Relaxed surfaces of La3Ni2Sn3 (Cmcm)

Miller indices refer to the conventional cell with roughly a = 4.6 Å, b = 11.3 Å, c = 15.6 Å. A slab's termination, or an adsorbate's site, needn't be the most stable one. Unless it was free, the lattice is the bulk crystal's, which may come from another functional.

A (100) slab with La6Sn10 beyond the crystal's formula (30 La, 16 Ni and 34 Sn atoms), relaxed in r2SCAN:
80
Lattice="11.3015 0 0 0 15.5703 0 0 0 24.7925" pbc="T T F"
Sn 7.769 1.588 7.454
Sn 3.532 9.373 7.454
Sn 1.288 0.564 7.611
Sn 9.206 4.107 7.634
Sn 1.436 7.153 7.615
Sn 10.014 8.349 7.611
Sn 2.096 11.893 7.634
Sn 9.865 14.938 7.615
La 4.274 1.442 7.844
La 7.027 9.227 7.844
La 1.218 3.871 7.889
La 10.083 11.656 7.889
La 4.486 6.167 7.957
La 6.816 13.952 7.957
Ni 8.289 6.459 8.216
Ni 3.012 14.244 8.216
Ni 2.005 1.7 10.021
Sn 3.673 3.844 9.994
Ni 2.263 6.172 10.006
Ni 9.296 9.486 10.021
Sn 7.629 11.629 9.994
Ni 9.038 13.957 10.006
La 10.269 1.642 10.055
La 7.088 3.91 10.146
La 10.257 6.176 10.1
La 1.032 9.427 10.055
La 4.214 11.696 10.146
La 1.045 13.961 10.1
Sn 7.076 0.594 10.223
Sn 6.981 7.14 10.242
Sn 4.226 8.379 10.223
Sn 4.321 14.926 10.242
Sn 1.508 0.605 12.419
Ni 8.005 1.588 12.379
La 4.638 1.779 12.418
La 1.45 3.893 12.396
Sn 9.391 3.893 12.396
La 4.638 6.007 12.375
Ni 8.005 6.197 12.414
Sn 1.508 7.18 12.373
Sn 9.794 8.39 12.419
Ni 3.297 9.374 12.379
La 6.664 9.564 12.418
Sn 1.911 11.678 12.396
La 9.852 11.678 12.396
La 6.664 13.792 12.375
Ni 3.297 13.982 12.414
Sn 9.794 14.966 12.373
Sn 6.981 0.645 14.55
La 7.088 3.875 14.646
Sn 7.076 7.191 14.57
Sn 4.321 8.43 14.55
La 4.214 11.66 14.646
Sn 4.226 14.976 14.57
La 10.257 1.609 14.692
La 10.269 6.143 14.737
La 1.045 9.394 14.692
La 1.032 13.928 14.737
Ni 2.263 1.613 14.786
Sn 3.673 3.941 14.799
Ni 2.005 6.085 14.772
Ni 9.038 9.399 14.786
Sn 7.629 11.727 14.799
Ni 9.296 13.87 14.772
Ni 8.289 1.326 16.576
Ni 3.012 9.111 16.576
La 4.486 1.618 16.835
La 6.816 9.403 16.835
La 1.218 3.914 16.904
La 4.274 6.343 16.949
La 10.083 11.699 16.904
La 7.027 14.128 16.949
Sn 1.436 0.632 17.177
Sn 9.206 3.678 17.159
Sn 1.288 7.221 17.182
Sn 9.865 8.417 17.177
Sn 2.096 11.463 17.159
Sn 10.014 15.006 17.182
Sn 7.769 6.197 17.339
Sn 3.532 13.982 17.339

A (100) slab with La9Sn15 beyond the crystal's formula (30 La, 14 Ni and 36 Sn atoms), relaxed in r2SCAN:
80
Lattice="11.3015 0 0 0 15.5703 0 0 0 24.7925" pbc="T T F"
Sn 7.72 1.514 7.428
Sn 7.861 6.255 7.419
Sn 3.389 9.414 7.473
Sn 1.275 0.575 7.619
Sn 9.386 3.859 7.62
Sn 1.331 7.145 7.62
Sn 9.95 8.436 7.638
Sn 9.833 14.945 7.625
Sn 2.004 11.912 7.675
La 4.267 1.428 7.865
La 1.328 3.86 7.922
La 4.409 6.263 7.87
La 6.859 9.366 7.869
La 9.985 11.719 7.912
La 6.759 13.912 7.983
Ni 2.972 14.243 8.239
Ni 2.089 1.701 10.023
Sn 3.766 3.902 9.978
Ni 2.214 6.181 10.005
Ni 9.096 9.377 10.023
Sn 7.581 11.62 10.046
Ni 8.992 13.945 10.007
La 10.294 1.617 10.084
La 10.342 6.159 10.112
La 0.962 9.435 10.093
La 1.015 13.972 10.124
Sn 7.086 0.574 10.218
La 7.141 3.892 10.182
Sn 7.128 7.22 10.212
Sn 4.189 8.385 10.227
La 4.161 11.699 10.182
Sn 4.293 14.914 10.265
Ni 8.023 1.628 12.344
Sn 1.547 0.616 12.42
La 4.674 1.79 12.407
La 1.515 3.881 12.353
Sn 9.464 3.904 12.392
La 4.692 6.036 12.381
Ni 8.026 6.167 12.378
Sn 1.516 7.185 12.387
Sn 9.785 8.385 12.405
Ni 3.275 9.404 12.415
La 6.609 9.534 12.412
Sn 1.837 11.666 12.4
La 9.787 11.69 12.44
La 6.627 13.78 12.386
Ni 3.279 13.942 12.449
Sn 9.755 14.954 12.372
Sn 7.009 0.656 14.528
La 7.141 3.871 14.611
Sn 7.113 7.185 14.565
Sn 4.174 8.35 14.581
La 4.16 11.679 14.61
Sn 4.215 14.996 14.575
La 10.286 1.598 14.669
Sn 3.721 3.95 14.746
La 10.339 6.135 14.7
La 0.96 9.412 14.68
La 1.008 13.953 14.708
Ni 2.309 1.626 14.785
Ni 2.205 6.194 14.769
Ni 9.088 9.389 14.788
Sn 7.535 11.669 14.815
Ni 9.212 13.87 14.77
Ni 8.33 1.328 16.553
La 4.542 1.659 16.809
La 1.316 3.851 16.88
La 4.443 6.204 16.924
La 6.892 9.308 16.923
La 9.973 11.711 16.87
La 7.034 14.143 16.928
Sn 9.297 3.658 17.117
Sn 1.469 0.625 17.168
Sn 1.351 7.134 17.155
Sn 9.97 8.425 17.172
Sn 1.916 11.711 17.173
Sn 10.026 14.996 17.173
Sn 7.913 6.156 17.32
Sn 3.441 9.315 17.374
Sn 3.582 14.056 17.365

A (100) slab with La12Sn20 beyond the crystal's formula (30 La, 12 Ni and 38 Sn atoms), relaxed in r2SCAN:
80
Lattice="11.3015 0 0 0 15.5703 0 0 0 24.7925" pbc="T T F"
Sn 7.889 1.55 7.451
Sn 7.889 6.236 7.451
Sn 3.413 9.335 7.451
Sn 3.413 14.021 7.451
Sn 1.348 0.652 7.647
Sn 1.348 7.133 7.647
Sn 9.954 8.437 7.647
Sn 9.954 14.918 7.647
Sn 9.502 3.893 7.662
Sn 1.799 11.678 7.662
La 4.447 1.564 7.896
La 1.431 3.893 7.934
La 4.447 6.221 7.896
La 6.855 9.349 7.896
La 9.87 11.678 7.934
La 6.855 14.007 7.896
Ni 2.271 1.619 10.021
Sn 3.814 3.893 10.037
Ni 2.271 6.166 10.021
Ni 9.031 9.404 10.021
Sn 7.488 11.678 10.037
Ni 9.031 13.952 10.021
La 10.37 1.628 10.124
La 10.37 6.157 10.124
La 0.932 9.413 10.124
La 0.932 13.943 10.124
Sn 7.145 0.588 10.231
La 7.194 3.893 10.202
Sn 7.145 7.197 10.231
Sn 4.157 8.374 10.231
La 4.108 11.678 10.202
Sn 4.157 14.982 10.231
Sn 1.547 0.614 12.396
Ni 8.071 1.636 12.396
La 4.718 1.748 12.396
La 1.562 3.893 12.396
Sn 9.532 3.893 12.396
La 4.718 6.037 12.396
Ni 8.071 6.149 12.396
Sn 1.547 7.171 12.396
Sn 9.755 8.399 12.396
Ni 3.231 9.421 12.396
La 6.584 9.533 12.396
Sn 1.77 11.678 12.396
La 9.739 11.678 12.396
La 6.584 13.823 12.396
Ni 3.231 13.935 12.396
Sn 9.755 14.956 12.396
Sn 7.145 0.588 14.561
La 7.194 3.893 14.59
Sn 7.145 7.197 14.561
Sn 4.157 8.374 14.561
La 4.108 11.678 14.59
Sn 4.157 14.982 14.561
La 10.37 1.628 14.669
La 10.37 6.157 14.669
La 0.932 9.413 14.669
La 0.932 13.943 14.669
Ni 2.271 1.619 14.771
Sn 3.814 3.893 14.755
Ni 2.271 6.166 14.771
Ni 9.031 9.404 14.771
Sn 7.488 11.678 14.755
Ni 9.031 13.952 14.771
La 4.447 1.564 16.896
La 1.431 3.893 16.859
La 4.447 6.221 16.896
La 6.855 9.349 16.896
La 9.87 11.678 16.859
La 6.855 14.007 16.896
Sn 1.348 0.652 17.146
Sn 9.502 3.893 17.131
Sn 1.348 7.133 17.146
Sn 9.954 8.437 17.146
Sn 1.799 11.678 17.131
Sn 9.954 14.918 17.146
Sn 7.889 1.55 17.342
Sn 7.889 6.236 17.342
Sn 3.413 9.335 17.342
Sn 3.413 14.021 17.342

A (100) slab with La3Sn5 beyond the crystal's formula (30 La, 18 Ni and 32 Sn atoms), relaxed in r2SCAN:
80
Lattice="11.3015 0 0 0 15.5703 0 0 0 24.7925" pbc="T T F"
Sn 3.517 9.319 7.407
Sn 1.347 0.592 7.565
Sn 1.395 7.1 7.612
Sn 9.997 8.356 7.625
Sn 2.131 11.855 7.628
Sn 9.893 15.054 7.569
Sn 8.723 3.936 7.673
La 7 9.193 7.825
La 4.458 6.122 7.938
La 10.122 11.727 7.855
La 4.298 1.552 8
La 6.976 14.044 8.011
Ni 8.252 1.493 8.149
La 0.989 3.834 8.056
Ni 8.299 6.387 8.162
Ni 3.038 14.24 8.188
Sn 7.645 11.587 9.948
Ni 1.905 1.794 9.993
Sn 3.561 3.909 10.037
Ni 2.193 6.198 10.019
La 1.02 9.427 10.019
Ni 9.286 13.788 9.988
La 1.149 14.009 10.04
La 10.121 1.58 10.092
La 10.25 6.161 10.117
Ni 9.278 9.436 10.054
La 4.258 11.617 10.131
Sn 6.884 0.799 10.194
Sn 7.04 7.169 10.235
Sn 4.214 8.333 10.187
Sn 4.462 14.761 10.195
La 6.961 3.953 10.296
Ni 3.334 9.37 12.347
La 9.915 11.64 12.29
Sn 1.411 0.659 12.389
Ni 8.02 1.489 12.411
La 4.492 1.697 12.417
Sn 9.366 3.892 12.429
La 4.627 6.032 12.395
Ni 7.967 6.2 12.446
Sn 1.49 7.208 12.366
Sn 9.811 8.363 12.426
La 6.675 9.539 12.397
Sn 1.935 11.679 12.364
La 6.809 13.873 12.375
Ni 3.281 14.081 12.382
Sn 9.89 14.911 12.404
La 1.386 3.93 12.503
La 4.341 11.617 14.497
Sn 6.839 0.809 14.598
Sn 7.088 7.237 14.606
Sn 4.261 8.401 14.558
Sn 4.418 14.772 14.598
La 7.043 3.953 14.661
Ni 2.024 6.134 14.738
La 1.052 9.409 14.675
La 1.181 13.991 14.701
La 10.153 1.561 14.753
Ni 2.016 1.783 14.805
Sn 3.656 3.983 14.844
La 10.281 6.143 14.773
Ni 9.108 9.372 14.773
Sn 7.741 11.661 14.755
Ni 9.396 13.776 14.8
Ni 8.264 1.331 16.604
Ni 3.002 9.183 16.63
Ni 3.049 14.078 16.644
La 10.312 11.736 16.737
La 4.325 1.526 16.782
La 7.004 14.018 16.792
La 1.18 3.843 16.937
La 6.844 9.449 16.854
La 4.302 6.377 16.968
Sn 2.579 11.634 17.119
Sn 1.409 0.517 17.224
Sn 9.171 3.716 17.164
Sn 1.304 7.215 17.167
Sn 9.907 8.47 17.181
Sn 9.954 14.979 17.228
Sn 7.785 6.251 17.386

A (100) slab with La6Sn4 beyond the crystal's formula (30 La, 16 Ni and 28 Sn atoms), relaxed in r2SCAN:
74
Lattice="11.3015 0 0 0 15.5703 0 0 0 24.7925" pbc="T T F"
Sn 1.357 0.746 7.616
Sn 8.563 3.893 7.605
Sn 1.357 7.039 7.616
Sn 10.069 8.314 7.57
Sn 10.069 15.041 7.57
La 4.327 1.632 7.974
La 0.717 3.893 8
La 4.327 6.153 7.974
La 7.193 9.313 8.013
La 7.193 14.042 8.013
La 10.189 11.678 8.107
Ni 8.296 1.436 8.169
Ni 8.296 6.349 8.169
Sn 4.431 8.565 9.95
Sn 4.431 14.79 9.95
Sn 3.45 3.893 9.956
La 1.202 9.243 10.041
Ni 9.417 9.539 9.976
Ni 9.417 13.817 9.976
La 1.202 14.113 10.041
La 10.112 1.587 10.113
Ni 1.919 1.71 10.069
Ni 1.919 6.075 10.069
La 10.112 6.198 10.113
Sn 7.741 11.678 10.13
Sn 6.911 0.744 10.201
Sn 6.911 7.041 10.201
La 6.863 3.893 10.287
La 4.468 11.678 10.503
La 4.44 1.599 12.29
La 4.44 6.186 12.29
Ni 3.539 9.429 12.282
Sn 1.955 11.678 12.339
Ni 3.539 13.926 12.282
Sn 1.346 0.657 12.42
La 1.277 3.893 12.362
Sn 1.346 7.129 12.42
Sn 9.956 8.442 12.373
La 10.024 11.678 12.43
Sn 9.956 14.914 12.373
Ni 7.763 1.644 12.511
Sn 9.346 3.893 12.454
Ni 7.763 6.141 12.511
La 6.861 9.384 12.503
La 6.861 13.971 12.503
La 6.834 3.893 14.289
La 4.439 11.678 14.505
Sn 4.39 8.529 14.592
Sn 4.39 14.826 14.592
Sn 3.561 3.893 14.663
La 1.189 9.373 14.679
Ni 9.382 9.495 14.724
Ni 9.382 13.86 14.724
La 1.189 13.983 14.679
Sn 6.87 0.78 14.843
La 10.099 1.457 14.751
Ni 1.884 1.754 14.817
Ni 1.884 6.031 14.817
La 10.099 6.328 14.751
Sn 6.87 7.005 14.843
Sn 7.851 11.678 14.837
Ni 3.006 9.221 16.624
Ni 3.006 14.134 16.624
La 1.112 3.893 16.685
La 4.108 1.528 16.779
La 4.108 6.257 16.779
La 6.975 9.417 16.818
La 10.585 11.678 16.792
La 6.975 13.939 16.818
Sn 1.232 0.529 17.222
Sn 1.232 7.256 17.222
Sn 9.945 8.531 17.176
Sn 2.738 11.678 17.188
Sn 9.945 14.824 17.176

A (100) slab (30 La, 20 Ni and 30 Sn atoms), relaxed in r2SCAN:
80
Lattice="11.3015 0 0 0 15.5703 0 0 0 24.7925" pbc="T T F"
Sn 1.378 0.573 7.591
Sn 1.378 7.212 7.591
Sn 9.924 8.358 7.591
Sn 9.924 14.997 7.591
Sn 8.788 3.893 7.663
Sn 2.514 11.678 7.663
La 4.326 1.558 7.965
La 1.007 3.893 8.003
La 4.326 6.227 7.965
La 6.975 9.343 7.965
La 10.294 11.678 8.003
La 6.975 14.012 7.965
Ni 8.277 1.446 8.135
Ni 8.277 6.339 8.135
Ni 3.024 9.231 8.135
Ni 3.024 14.124 8.135
Ni 1.988 1.735 10.015
Sn 3.576 3.893 9.997
Ni 1.988 6.05 10.015
Ni 9.313 9.52 10.015
Sn 7.726 11.678 9.997
Ni 9.313 13.835 10.015
La 10.179 1.592 10.064
La 10.179 6.193 10.064
La 1.123 9.377 10.064
La 1.123 13.978 10.064
Sn 6.949 0.706 10.175
Sn 6.949 7.079 10.175
Sn 4.353 8.491 10.175
Sn 4.353 14.864 10.175
La 6.951 3.893 10.252
La 4.351 11.678 10.252
Sn 1.443 0.625 12.396
Ni 7.976 1.514 12.396
La 4.548 1.71 12.396
La 1.353 3.893 12.396
Sn 9.349 3.893 12.396
La 4.548 6.075 12.396
Ni 7.976 6.271 12.396
Sn 1.443 7.16 12.396
Sn 9.858 8.411 12.396
Ni 3.325 9.3 12.396
La 6.753 9.495 12.396
Sn 1.953 11.678 12.396
La 9.949 11.678 12.396
La 6.753 13.86 12.396
Ni 3.325 14.056 12.396
Sn 9.858 14.945 12.396
La 6.951 3.893 14.541
La 4.351 11.678 14.541
Sn 6.949 0.706 14.618
Sn 6.949 7.079 14.618
Sn 4.353 8.491 14.618
Sn 4.353 14.864 14.618
La 10.179 1.592 14.728
La 10.179 6.193 14.728
La 1.123 9.377 14.728
La 1.123 13.978 14.728
Ni 1.988 1.735 14.777
Sn 3.576 3.893 14.795
Ni 1.988 6.05 14.777
Ni 9.313 9.52 14.777
Sn 7.726 11.678 14.795
Ni 9.313 13.835 14.777
Ni 8.277 1.446 16.657
Ni 8.277 6.339 16.657
Ni 3.024 9.231 16.657
Ni 3.024 14.124 16.657
La 4.326 1.558 16.828
La 1.007 3.893 16.79
La 4.326 6.227 16.828
La 6.975 9.343 16.828
La 10.294 11.678 16.79
La 6.975 14.012 16.828
Sn 8.788 3.893 17.129
Sn 2.514 11.678 17.129
Sn 1.378 0.573 17.202
Sn 1.378 7.212 17.202
Sn 9.924 8.358 17.202
Sn 9.924 14.997 17.202

A (100) slab with La8Sn4 beyond the crystal's formula (32 La, 16 Ni and 28 Sn atoms), relaxed in r2SCAN:
76
Lattice="11.3015 0 0 0 15.5703 0 0 0 29.3688" pbc="T T F"
La 4.185 1.597 8.086
Sn 3.047 3.924 9.686
Sn 7.077 7.295 9.804
Sn 4.384 8.179 9.826
Sn 6.842 0.969 9.872
Sn 4.441 14.707 9.981
Ni 2.585 1.265 10.2
La 9.968 1.633 10.23
La 9.929 6.221 10.286
La 1.426 14.044 10.26
La 6.374 4.218 10.443
La 1.573 9.237 10.383
Ni 2.602 6.295 10.527
La 4.633 11.44 10.451
La 4.483 1.553 12.295
Ni 7.7 1.62 12.317
Sn 9.164 3.879 12.257
Ni 7.524 6.04 12.251
Sn 10.132 8.636 12.277
Ni 3.826 9.578 12.268
La 6.853 14.063 12.333
Sn 9.998 14.854 12.264
La 1.28 3.806 12.365
La 6.969 9.213 12.43
Sn 2.125 11.708 12.4
Ni 3.747 13.852 12.375
Sn 1.275 0.662 12.453
La 4.267 6.313 12.526
Sn 1.09 6.908 12.502
La 10.155 11.734 12.866
La 10.115 1.611 14.587
La 6.915 3.745 14.613
La 9.97 6.238 14.621
Ni 9.373 9.645 14.584
Ni 9.186 13.97 14.619
Sn 7.049 0.554 14.678
Sn 3.671 3.818 14.653
Sn 6.823 6.912 14.668
Sn 4.479 8.658 14.701
La 1.332 9.332 14.748
Sn 7.63 11.752 14.715
Sn 4.252 15.016 14.691
Ni 2.116 1.6 14.75
Ni 1.929 5.925 14.785
La 4.387 11.826 14.756
La 1.186 13.959 14.782
La 1.147 3.837 16.503
La 7.034 9.257 16.843
La 4.332 6.357 16.939
Sn 10.212 8.662 16.867
Sn 10.026 14.908 16.916
La 4.448 1.507 17.036
Ni 7.554 1.719 16.994
Sn 9.176 3.862 16.969
La 10.022 11.764 17.004
Sn 1.304 0.716 17.105
Ni 7.476 5.992 17.101
Sn 1.169 6.934 17.092
Ni 3.778 9.53 17.118
Sn 2.137 11.691 17.112
Ni 3.601 13.951 17.052
La 6.819 14.017 17.074
Ni 8.7 9.275 18.842
La 6.668 4.13 18.918
La 4.927 11.352 18.926
La 9.729 6.333 18.986
La 9.876 1.526 19.109
La 1.372 9.349 19.083
La 1.334 13.937 19.139
Ni 8.717 14.305 19.169
Sn 6.86 0.863 19.388
Sn 6.917 7.391 19.542
Sn 4.459 14.601 19.496
Sn 4.224 8.275 19.564
Sn 8.255 11.646 19.683
La 7.117 13.974 21.282

A (100) slab with La2 beyond the crystal's formula (32 La, 20 Ni and 30 Sn atoms), relaxed in r2SCAN:
82
Lattice="11.3015 0 0 0 15.5703 0 0 0 29.3688" pbc="T T F"
La 4.382 1.51 8.373
Sn 3.547 4.141 9.725
Sn 7.179 0.843 9.939
Sn 7.199 7.44 9.937
Sn 4.338 8.473 9.938
Sn 7.925 11.855 10.05
Sn 2.976 14.83 10.114
La 10.282 1.565 10.195
La 10.118 6.262 10.246
La 1.27 9.264 10.234
La 11.297 13.313 10.182
Ni 2.437 1.81 10.3
La 6.922 4.104 10.329
La 4.294 11.804 10.341
Ni 8.751 14.274 10.435
Ni 2.74 6.482 10.502
Ni 8.801 9.503 10.472
La 4.639 1.502 12.233
Sn 1.37 0.533 12.332
La 1.565 3.884 12.274
Sn 9.471 3.889 12.302
Ni 7.952 6.18 12.287
Ni 3.4 9.401 12.349
Sn 1.838 11.617 12.339
La 6.608 14.022 12.328
Ni 8.003 1.64 12.366
La 4.682 6.235 12.358
La 6.685 9.548 12.394
Sn 1.414 7.139 12.529
Sn 9.851 8.401 12.487
Ni 3.375 13.825 12.455
Sn 9.818 15.006 12.611
La 9.797 11.657 12.697
Ni 2.419 1.482 14.544
Sn 3.861 3.767 14.551
La 10.351 6.055 14.635
Sn 7.203 0.642 14.664
La 10.408 1.8 14.7
La 7.189 3.917 14.659
Ni 2.371 6.099 14.697
Sn 7.195 7.209 14.651
Sn 4.106 8.361 14.718
La 0.95 9.515 14.734
Ni 8.93 9.471 14.672
La 4.112 11.653 14.71
La 0.893 13.77 14.669
Sn 4.099 14.929 14.705
Sn 7.441 11.803 14.817
Ni 8.883 14.088 14.825
La 1.505 3.913 16.671
Sn 1.484 0.564 16.758
Sn 9.887 8.431 16.839
Ni 7.927 1.745 16.914
Sn 1.45 7.169 16.882
La 4.693 1.549 17.041
Sn 9.463 3.953 17.03
La 4.617 6.022 16.975
Ni 7.901 6.169 17.02
La 6.619 9.335 17.01
Ni 3.299 13.93 17.003
Sn 9.932 15.037 17.037
Ni 3.35 9.39 17.082
Sn 1.83 11.681 17.067
La 9.736 11.686 17.095
La 6.663 14.069 17.136
Ni 2.55 1.297 18.934
Ni 2.5 6.067 18.897
Ni 8.561 9.089 18.867
La 7.007 3.766 19.027
La 4.379 11.466 19.04
La 10.031 6.307 19.134
La 1.183 9.308 19.123
Ni 8.865 13.76 19.069
La 0.005 2.257 19.187
La 1.02 14.005 19.174
Sn 8.326 0.741 19.255
Sn 3.376 3.716 19.319
Sn 6.964 7.098 19.431
Sn 4.102 8.13 19.432
Sn 4.122 14.728 19.43
Sn 7.755 11.429 19.644
La 6.92 14.061 20.996

A (100) slab with La8Sn4 beyond the crystal's formula (32 La, 16 Ni and 28 Sn atoms), relaxed in r2SCAN:
76
Lattice="11.3015 0 0 0 15.5703 0 0 0 27.0807" pbc="T T F"
Sn 1.566 7.265 8.034
Sn 1.679 0.477 8.056
La 4.675 1.672 8.13
La 1.542 3.873 8.231
La 4.646 6.31 8.157
La 6.762 13.931 8.289
Sn 7.934 11.546 9.771
Sn 7.348 7.149 9.9
Sn 7.387 0.813 10.033
Sn 3.804 14.807 9.961
La 0.256 9.566 10.143
Ni 2.497 1.717 10.217
Sn 3.98 3.927 10.213
Ni 2.292 5.947 10.224
La 10.445 6.202 10.169
Sn 3.481 8.366 10.171
La 10.517 1.621 10.3
La 7.305 3.994 10.308
La 0.504 13.911 10.287
La 3.944 11.601 10.371
Ni 8.609 14.05 10.426
Ni 8.814 9.251 10.509
La 6.517 9.433 12.095
La 6.473 13.835 12.196
La 4.839 1.592 12.312
Ni 8.132 6.128 12.291
La 4.842 6.18 12.34
Ni 3.105 13.889 12.313
Ni 8.191 1.733 12.359
Sn 1.573 7.181 12.415
Ni 3.137 9.458 12.446
Sn 1.579 11.661 12.408
Sn 1.627 0.616 12.49
La 1.65 3.884 12.542
Sn 9.707 3.954 12.453
La 9.629 11.705 12.585
Sn 9.695 15.035 12.614
Sn 9.752 8.304 12.652
Sn 7.201 7.267 14.428
Sn 7.257 0.535 14.467
La 7.323 3.865 14.496
La 4 11.686 14.539
Ni 2.513 6.112 14.635
Sn 7.245 11.617 14.628
Sn 4.024 14.954 14.59
Sn 4.072 3.909 14.673
Sn 4.078 8.389 14.665
La 0.808 9.39 14.74
Ni 8.761 13.837 14.721
Ni 2.546 1.681 14.768
Ni 8.82 9.443 14.79
La 0.812 13.978 14.768
La 10.479 1.735 14.885
La 10.435 6.138 14.986
Ni 8.138 6.319 16.572
Ni 8.344 1.521 16.654
La 1.707 3.97 16.71
La 5.147 1.66 16.794
La 9.647 11.576 16.773
La 6.436 13.949 16.78
La 5.395 6.004 16.938
Sn 2.17 7.204 16.909
La 6.507 9.368 16.912
Ni 3.358 9.624 16.857
Sn 1.671 11.643 16.868
Ni 3.154 13.853 16.863
Sn 9.565 14.758 17.048
Sn 1.847 0.763 17.12
Sn 9.605 8.421 17.181
Sn 9.018 4.024 17.309
La 10.19 1.639 18.791
La 4.109 11.697 18.85
La 1.005 9.26 18.923
Sn 4.085 8.305 19.047
La 0.976 13.898 18.95
Sn 3.971 15.093 19.025

A (100) slab with La4 beyond the crystal's formula (34 La, 20 Ni and 30 Sn atoms), relaxed in r2SCAN:
84
Lattice="11.3015 0 0 0 15.5703 0 0 0 29.3688" pbc="T T F"
La 4.522 1.526 8.26
La 6.78 14.044 8.26
Sn 3.363 3.876 9.802
Sn 7.938 11.695 9.802
Sn 7.371 1.026 9.941
Sn 7.069 7.364 9.852
Sn 4.232 8.206 9.852
Sn 3.931 14.544 9.941
Ni 2.63 1.299 10.273
La 10.473 1.703 10.28
La 10.003 6.31 10.255
La 1.298 9.26 10.255
La 0.828 13.868 10.28
Ni 8.671 14.271 10.273
La 6.8 4.155 10.449
La 4.502 11.415 10.449
Ni 2.638 6.24 10.492
Ni 8.663 9.33 10.492
La 4.632 1.508 12.231
La 6.669 14.062 12.231
Sn 9.437 3.931 12.324
Ni 7.822 6.162 12.295
Ni 3.48 9.409 12.295
Sn 1.864 11.639 12.324
Ni 7.971 1.681 12.439
La 1.512 3.832 12.438
La 4.535 6.19 12.417
La 6.767 9.381 12.417
La 9.79 11.739 12.438
Ni 3.33 13.889 12.439
Sn 1.431 0.546 12.487
Sn 1.316 7.054 12.48
Sn 9.986 8.516 12.48
Sn 9.87 15.025 12.487
Sn 7.22 0.586 14.684
Ni 2.386 1.539 14.684
La 10.401 1.805 14.684
Sn 3.822 3.782 14.684
La 7.154 3.829 14.684
La 10.26 6.11 14.684
Ni 2.375 6.178 14.684
Sn 7.12 7.126 14.684
Sn 4.181 8.444 14.684
Ni 8.927 9.393 14.684
La 1.042 9.461 14.684
La 4.148 11.742 14.684
Sn 7.48 11.788 14.684
La 0.9 13.765 14.684
Ni 8.915 14.031 14.684
Sn 4.081 14.985 14.684
Sn 1.431 0.546 16.882
Ni 7.971 1.681 16.93
La 1.512 3.832 16.931
Sn 1.316 7.054 16.889
Sn 9.986 8.516 16.889
La 9.79 11.739 16.931
Ni 3.33 13.889 16.93
Sn 9.87 15.025 16.882
Sn 9.437 3.931 17.045
La 4.535 6.19 16.952
La 6.767 9.381 16.952
Sn 1.864 11.639 17.045
La 4.632 1.508 17.138
Ni 7.822 6.162 17.074
Ni 3.48 9.409 17.074
La 6.669 14.062 17.138
La 6.8 4.155 18.92
Ni 2.638 6.24 18.877
Ni 8.663 9.33 18.877
La 4.502 11.415 18.92
Ni 2.63 1.299 19.096
La 10.473 1.703 19.089
La 10.003 6.31 19.114
La 1.298 9.26 19.114
La 0.828 13.868 19.089
Ni 8.671 14.271 19.096
Sn 7.371 1.026 19.428
Sn 3.931 14.544 19.428
Sn 7.069 7.364 19.517
Sn 4.232 8.206 19.517
Sn 3.363 3.876 19.567
Sn 7.938 11.695 19.567
La 4.522 1.526 21.109
La 6.78 14.044 21.109

A (100) slab with La6 beyond the crystal's formula (36 La, 20 Ni and 30 Sn atoms), relaxed in r2SCAN:
86
Lattice="11.3015 0 0 0 15.5703 0 0 0 27.0807" pbc="T T F"
Sn 8.306 3.893 7.641
Sn 9.968 8.389 7.747
Sn 9.968 14.967 7.747
La 5.324 1.967 8.008
La 5.324 5.818 8.008
La 6.99 9.276 7.984
La 6.99 14.079 7.984
Ni 8.197 1.39 8.203
Ni 8.197 6.395 8.203
La 10.106 11.678 8.189
La 1.68 3.893 8.433
Sn 4.224 8.32 9.862
Sn 4.224 15.035 9.862
La 1.046 9.146 10.02
Sn 7.44 11.678 10.028
La 1.046 14.209 10.02
La 10.244 1.731 10.061
La 10.244 6.054 10.061
Ni 8.981 9.444 10.086
Ni 8.981 13.911 10.086
Ni 2.532 1.703 10.161
Sn 4.071 3.893 10.245
Ni 2.532 6.082 10.161
La 4.092 11.678 10.213
Sn 7.147 0.597 10.381
Sn 7.147 7.188 10.381
La 7.196 3.893 10.617
Ni 3.309 9.363 12.23
Ni 3.309 13.993 12.23
Sn 9.763 8.373 12.349
Sn 1.775 11.678 12.284
La 9.766 11.678 12.257
Sn 9.763 14.982 12.349
Sn 1.5 0.665 12.406
La 1.59 3.893 12.363
Sn 1.5 7.12 12.406
La 6.465 9.514 12.424
La 6.465 13.842 12.424
La 4.664 1.62 12.456
Ni 8.119 1.606 12.544
Sn 9.592 3.893 12.523
La 4.664 6.165 12.456
Ni 8.119 6.179 12.544
Ni 8.833 9.391 14.537
Ni 8.833 13.965 14.537
La 0.986 9.405 14.624
Sn 7.36 11.678 14.557
La 0.986 13.95 14.624
Sn 7.189 0.588 14.731
La 10.488 1.729 14.657
La 10.488 6.056 14.657
Sn 7.189 7.197 14.731
Sn 4.15 8.45 14.675
La 4.06 11.678 14.717
Sn 4.15 14.905 14.675
Sn 3.876 3.893 14.797
La 7.186 3.893 14.824
Ni 2.342 1.577 14.851
Ni 2.342 6.208 14.851
La 9.756 11.678 16.464
Sn 9.805 8.382 16.7
Sn 9.805 14.973 16.7
Sn 1.579 11.678 16.836
La 1.558 3.893 16.867
Ni 3.118 9.488 16.92
Ni 3.118 13.867 16.92
Ni 7.972 1.659 16.995
Ni 7.972 6.126 16.995
La 6.708 9.516 17.02
La 6.708 13.839 17.02
La 4.605 1.361 17.061
Sn 9.513 3.893 17.052
La 4.605 6.424 17.061
Sn 1.426 0.535 17.219
Sn 1.426 7.25 17.219
La 3.971 11.678 18.647
La 6.846 3.893 18.892
Ni 8.756 9.175 18.878
Ni 8.756 14.18 18.878
La 9.962 1.491 19.097
La 9.962 6.294 19.097
La 0.327 9.753 19.073
La 0.327 13.603 19.073
Sn 6.984 0.604 19.334
Sn 6.984 7.181 19.334
Sn 8.646 11.678 19.44
